Relaxed point defects in Zr4BN2 (Cmcm)

Each is one defect in a periodic cell, named by the atoms that it adds and removes. Nearby atoms may have rearranged, and its site needn't be the most stable one. Unless it was free, the lattice is the bulk crystal's, which may come from another functional.

O in place of one N atom (B10N19OZr40), relaxed in r2SCAN:
70
Lattice="-8.3191 -5.3684 0 16.6382 0 0 0 0 11.1732" pbc="T T T"
Zr -4.997 -5.363 0.012
Zr 4.997 -5.363 0.012
Zr 8.319 -5.362 0.012
N -1.66 -1.451 0.71
N 1.66 -1.451 0.71
N 4.993 -1.443 0.709
O 8.319 -1.427 0.729
N 11.645 -1.443 0.709
Zr -3.326 -2.905 1.289
Zr 0 -2.91 1.29
Zr 3.326 -2.905 1.289
Zr 6.631 -2.937 1.301
Zr 10.007 -2.937 1.301
B -4.99 -4.211 2.766
B -1.661 -4.22 2.801
B 1.661 -4.22 2.801
B 4.99 -4.211 2.766
B 8.319 -4.205 2.765
Zr 1.662 -0.591 2.792
Zr 4.991 -0.595 2.792
Zr 8.319 -0.593 2.806
Zr 11.647 -0.595 2.792
Zr 14.976 -0.591 2.792
Zr -3.325 -2.906 4.295
Zr 0 -2.905 4.297
Zr 3.325 -2.906 4.295
Zr 6.657 -2.908 4.291
Zr 9.982 -2.908 4.291
N -1.665 -1.451 4.879
N 1.665 -1.451 4.879
N 4.99 -1.452 4.877
N 11.648 -1.452 4.877
N 8.319 -1.446 4.87
Zr 0 -0.002 5.592
Zr 3.325 -0.003 5.594
Zr 6.656 0 5.585
Zr 9.982 0 5.585
Zr 13.313 -0.003 5.594
N -3.328 -3.918 6.293
N 0 -3.919 6.298
N 3.328 -3.918 6.293
N 6.657 -3.917 6.298
N 9.981 -3.917 6.298
Zr -1.663 -2.465 6.877
Zr 1.663 -2.465 6.877
Zr 4.992 -2.464 6.876
Zr 8.319 -2.463 6.881
Zr 11.646 -2.464 6.876
Zr -6.659 -4.768 8.384
Zr -3.329 -4.775 8.379
Zr 0 -4.778 8.386
Zr 3.329 -4.775 8.379
Zr 6.659 -4.768 8.384
B 0 -1.152 8.378
B 3.326 -1.156 8.366
B 6.653 -1.156 8.39
B 9.985 -1.156 8.39
B 13.313 -1.156 8.366
Zr -1.659 -2.453 9.883
Zr 1.659 -2.453 9.883
Zr 4.982 -2.46 9.886
Zr 8.319 -2.474 9.874
Zr 11.656 -2.46 9.886
N -3.326 -3.922 10.462
N 0 -3.938 10.475
N 3.326 -3.922 10.462
N 6.653 -3.917 10.465
N 9.985 -3.917 10.465
Zr -1.702 -5.35 11.158
Zr 1.702 -5.35 11.158

One Zr vacancy (B10N20Zr39), relaxed in r2SCAN:
69
Lattice="-8.3191 -5.3684 0 16.6382 0 0 0 0 11.1732" pbc="T T T"
N 8.319 -1.494 0.62
N 4.993 -1.457 0.71
N 11.645 -1.457 0.71
N -1.659 -1.442 0.713
N 1.659 -1.442 0.713
Zr -3.319 -2.905 1.297
Zr 0 -2.897 1.286
Zr 3.319 -2.905 1.297
Zr 6.66 -2.908 1.285
Zr 9.978 -2.908 1.285
Zr 8.319 -0.567 2.732
B -4.994 -4.192 2.845
B 4.994 -4.192 2.845
B 8.319 -4.163 2.838
Zr 1.655 -0.577 2.802
Zr 4.996 -0.598 2.792
Zr 11.642 -0.598 2.792
Zr 14.983 -0.577 2.802
B -1.666 -4.209 2.887
B 1.666 -4.209 2.887
Zr -3.353 -2.885 4.299
Zr 0 -2.857 4.289
Zr 3.353 -2.885 4.299
Zr 6.725 -2.879 4.38
Zr 9.913 -2.879 4.38
N 8.319 -1.366 4.803
N 5.043 -1.454 4.914
N 11.595 -1.454 4.914
N -1.679 -1.416 4.888
N 1.679 -1.416 4.888
Zr -1.627 -5.331 5.491
Zr 1.627 -5.331 5.491
Zr -4.951 -5.366 5.556
Zr 4.951 -5.366 5.556
Zr 8.319 -5.305 5.643
N 6.562 -3.967 6.286
N 10.076 -3.967 6.286
N -3.348 -3.887 6.295
N 0 -3.934 6.297
N 3.348 -3.887 6.295
Zr -1.66 -2.453 6.862
Zr 1.66 -2.453 6.862
Zr 5.035 -2.455 6.906
Zr 11.603 -2.455 6.906
B 0 -1.107 8.339
Zr -6.633 -4.758 8.351
Zr -3.328 -4.761 8.381
Zr 0 -4.782 8.39
Zr 3.328 -4.761 8.381
Zr 6.633 -4.758 8.351
B 3.329 -1.148 8.367
B 13.31 -1.148 8.367
B 6.608 -1.079 8.641
B 10.03 -1.079 8.641
Zr 8.319 -2.447 9.797
Zr -1.658 -2.46 9.877
Zr 1.658 -2.46 9.877
Zr 4.988 -2.471 9.9
Zr 11.65 -2.471 9.9
N 0 -3.918 10.444
N -3.319 -3.918 10.467
N 3.319 -3.918 10.467
N 6.647 -3.915 10.464
N 9.992 -3.915 10.464
Zr -8.319 -5.368 11.113
Zr 6.643 -0.022 11.105
Zr 9.995 -0.022 11.105
Zr 3.317 -0.01 11.16
Zr 13.321 -0.01 11.16

One N vacancy (B10N19Zr40), relaxed in r2SCAN:
69
Lattice="-8.3191 -5.3684 0 16.6382 0 0 0 0 11.1732" pbc="T T T"
Zr -4.993 -5.354 0.026
Zr 4.993 -5.354 0.026
Zr 8.319 -5.349 0.007
N -1.656 -1.445 0.715
N 1.656 -1.445 0.715
N 4.985 -1.442 0.701
N 11.653 -1.442 0.701
Zr 6.597 -2.951 1.298
Zr 10.041 -2.951 1.298
Zr -3.323 -2.897 1.289
Zr 0 -2.919 1.296
Zr 3.323 -2.897 1.289
B -4.984 -4.212 2.734
B 4.984 -4.212 2.734
B -1.673 -4.19 2.835
B 1.673 -4.19 2.835
B 8.319 -4.189 2.768
Zr 1.657 -0.594 2.801
Zr 5.001 -0.592 2.791
Zr 11.638 -0.592 2.791
Zr 14.981 -0.594 2.801
Zr 8.319 -0.542 2.841
Zr -3.333 -2.905 4.299
Zr 0 -2.903 4.307
Zr 3.333 -2.905 4.299
Zr 6.665 -2.916 4.292
Zr 9.974 -2.916 4.292
N -1.672 -1.451 4.888
N 1.672 -1.451 4.888
N 4.991 -1.453 4.877
N 8.319 -1.458 4.871
N 11.647 -1.453 4.877
Zr 0 -0.008 5.602
Zr 3.326 -0.008 5.607
Zr 6.656 -0.001 5.586
Zr 9.982 -0.001 5.586
Zr 13.312 -0.008 5.607
N -3.328 -3.916 6.292
N 0 -3.915 6.307
N 3.328 -3.916 6.292
N 6.659 -3.919 6.299
N 9.979 -3.919 6.299
Zr -1.664 -2.467 6.879
Zr 1.664 -2.467 6.879
Zr 4.999 -2.46 6.874
Zr 8.319 -2.459 6.889
Zr 11.639 -2.46 6.874
B 3.331 -1.158 8.346
B 13.308 -1.158 8.346
Zr -6.655 -4.774 8.384
Zr -3.332 -4.768 8.375
Zr 0 -4.781 8.392
Zr 3.332 -4.768 8.375
Zr 6.655 -4.774 8.384
B 0 -1.153 8.38
B 6.65 -1.144 8.356
B 9.988 -1.144 8.356
Zr -1.655 -2.451 9.888
Zr 1.655 -2.451 9.888
Zr 8.319 -2.495 9.864
Zr 4.991 -2.449 9.886
Zr 11.647 -2.449 9.886
N -3.329 -3.909 10.461
N 0 -3.943 10.482
N 3.329 -3.909 10.461
N 6.641 -3.924 10.463
N 9.997 -3.924 10.463
Zr -1.718 -5.331 11.158
Zr 1.718 -5.331 11.158
